Relaxed crystal structures

IBrCl2 (P-1), relaxed in rev-vdW-DF2:
{"group": "P-1", "cell": {"a": 5.425, "b": 5.773, "c": 8.602, "alpha": 74.2, "beta": 78.71, "gamma": 82.17}, "sites": [["I", "2i", 0.1898, 0.5082, 0.1792], ["Br", "2i", 0.2428, 0.2308, 0.4594], ["Cl", "2i", 0.1227, 0.7867, 0.8638], ["Cl", "2i", 0.4749, 0.7906, 0.19]]}

BrCl (Cmcm), relaxed in rev-vdW-DF2:
{"group": "Cmcm", "cell": {"a": 6.488, "b": 4.515, "c": 7.804}, "sites": [["Br", "4a", 0, 0, 0], ["Cl", "4c", 0, 0.3173, 0.25]]}

PBrCl4 (P-43m), relaxed in rev-vdW-DF2:
{"group": "P-43m", "cell": {"a": 5.776}, "sites": [["P", "1a", 0, 0, 0], ["Br", "1b", 0.5, 0.5, 0.5], ["Cl", "4e", 0.2013, 0.2013, 0.2013]]}

(Br2O)(Cl2O) (Imma), relaxed in rev-vdW-DF2:
{"group": "Imma", "cell": {"a": 7.737, "b": 7.555, "c": 8.999}, "sites": [["O", "4e", 0, 0.25, 0.0999], ["O", "4e", 0, 0.25, 0.6616], ["Cl", "8h", 0, 0.4471, 0.2059], ["Br", "8i", 0.2063, 0.25, 0.5458]]}

Cl2O (I41/amd), relaxed in rev-vdW-DF2:
{"group": "I4_1/amd", "origin": 2, "cell": {"a": 7.497, "c": 8.938}, "sites": [["Cl", "16h", 0, 0.0555, 0.2019], ["O", "8e", 0, 0.25, 0.0941]]}

BrCl3O (P21), relaxed in rev-vdW-DF2:
{"group": "P2_1", "cell": {"a": 7.106, "b": 7.454, "c": 4.992, "beta": 88.5}, "sites": [["O", "2a", 0.0143, 0, 0.2036], ["Cl", "2a", 0.0042, 0.2027, 0.0399], ["Br", "2a", 0.2433, -0.0194, 0.4339], ["Cl", "2a", 0.5183, -0.0507, 0.737], ["Cl", "2a", 0.7577, -0.0236, 0.4768]]}

BrCl3O (P21/m), relaxed in rev-vdW-DF2:
{"group": "P2_1/m", "cell": {"a": 5.534, "b": 6.936, "c": 6.939, "beta": 93.71}, "sites": [["Br", "2a", 0, 0, 0], ["Cl", "2e", 0.2559, 0.25, 0.4504], ["Cl", "2e", 0.4993, 0.25, 0.6833], ["Cl", "2e", 0.5826, 0.25, 0.1759], ["O", "2e", 0.7838, 0.25, 0.991]]}

BrCl3O (P21), relaxed in rev-vdW-DF2:
{"group": "P2_1", "cell": {"a": 7.072, "b": 7.149, "c": 5.116, "beta": 87.39}, "sites": [["O", "2a", -0.0053, 0, 0.2128], ["Cl", "2a", -0.0006, 0.2071, 0.038], ["Cl", "2a", 0.1928, -0.0147, 0.4366], ["Br", "2a", 0.4577, -0.0447, 0.7775], ["Cl", "2a", 0.7084, -0.0198, 0.5069]]}

BrCl7O2 (P1), relaxed in rev-vdW-DF2:
{"group": "P1", "cell": {"a": 6.977, "b": 6.833, "c": 5.453, "alpha": 88.75, "beta": 86.03, "gamma": 96.17}, "sites": [["O", "1a", 0, 0, 0.231], ["Br", "1a", 0.0147, 0.2482, 0.0289], ["Cl", "1a", 0.1841, 0.0044, 0.4313], ["Cl", "1a", 0.4612, 0.0062, 0.7675], ["Cl", "1a", 0.6922, -0.0099, 0.5224], ["O", "1a", 0.03, 0.5297, 0.7969], ["Cl", "1a", 0.0139, 0.7442, 0.9929], ["Cl", "1a", 0.8454, 0.5081, 0.5909], ["Cl", "1a", 0.5711, 0.4691, 0.2657], ["Cl", "1a", 0.3447, 0.5187, 0.5016]]}

IBr2Cl5 (P1), relaxed in rVV10:
{"group": "P1", "cell": {"a": 5.514, "b": 5.6, "c": 8.855, "alpha": 68.85, "beta": 72.79, "gamma": 81.79}, "sites": [["I", "1a", 0.18, 0.508, 0.171], ["Cl", "1a", 0.1242, 0.8716, 0.8478], ["Cl", "1a", 0.8402, 0.1627, 0.191], ["Cl", "1a", 0.48, 0.7895, 0.1647], ["Cl", "1a", 0.2017, 0.2377, 0.4468], ["Cl", "1a", 0.7216, 0.5121, 0.75], ["Br", "1a", 0.7711, 0.8307, 0.4769], ["Br", "1a", 0.4101, 0.1983, 0.7891]]}

ICl7 (P1), relaxed in rVV10:
{"group": "P1", "cell": {"a": 5.32, "b": 5.483, "c": 8.199, "alpha": 79.32, "beta": 84, "gamma": 84.01}, "sites": [["I", "1a", 0.183, 0.508, 0.178], ["Cl", "1a", 0.1348, 0.8319, 0.8241], ["Cl", "1a", 0.8663, 0.2245, 0.1209], ["Cl", "1a", 0.4999, 0.8039, 0.2153], ["Cl", "1a", 0.232, 0.2676, 0.4463], ["Cl", "1a", 0.7605, 0.4809, 0.7827], ["Cl", "1a", 0.6668, 0.6462, 0.5436], ["Cl", "1a", 0.3955, 0.0892, 0.8156]]}

IBr2Cl5 (P1), relaxed in rev-vdW-DF2:
{"group": "P1", "cell": {"a": 5.425, "b": 5.594, "c": 8.291, "alpha": 79.3, "beta": 85.1, "gamma": 83.85}, "sites": [["I", "1a", 0.183, 0.508, 0.178], ["Br", "1a", 0.1335, 0.8145, 0.8279], ["Cl", "1a", 0.8742, 0.2409, 0.1168], ["Cl", "1a", 0.4978, 0.7948, 0.2252], ["Cl", "1a", 0.2275, 0.2691, 0.4444], ["Cl", "1a", 0.762, 0.4761, 0.7674], ["Cl", "1a", 0.6581, 0.6337, 0.5298], ["Br", "1a", 0.4278, 0.1027, 0.8186]]}

(BrCl)(Cl2)(ICl3) (P1), relaxed in rev-vdW-DF2:
{"group": "P1", "cell": {"a": 5.444, "b": 5.518, "c": 8.079, "alpha": 80.17, "beta": 85.37, "gamma": 83.33}, "sites": [["I", "1a", 0.183, 0.508, 0.178], ["Br", "1a", 0.1056, 0.8126, 0.8125], ["Cl", "1a", 0.8747, 0.2331, 0.1277], ["Cl", "1a", 0.4998, 0.7997, 0.2207], ["Cl", "1a", 0.2406, 0.2815, 0.4508], ["Cl", "1a", 0.7676, 0.498, 0.7747], ["Cl", "1a", 0.6625, 0.6487, 0.5302], ["Cl", "1a", 0.3806, 0.0813, 0.8181]]}

IBr2Cl5 (P1), relaxed in HSE06+D3:
{"group": "P1", "cell": {"a": 5.43, "b": 5.667, "c": 8.392, "alpha": 79.22, "beta": 84.78, "gamma": 83.34}, "sites": [["I", "1a", 0.183, 0.508, 0.178], ["Br", "1a", 0.1293, 0.8308, 0.8254], ["Cl", "1a", 0.8809, 0.2404, 0.1259], ["Cl", "1a", 0.4825, 0.7797, 0.2228], ["Cl", "1a", 0.2368, 0.2752, 0.4321], ["Cl", "1a", 0.7666, 0.4811, 0.7771], ["Cl", "1a", 0.6727, 0.6308, 0.5524], ["Br", "1a", 0.414, 0.1017, 0.8188]]}
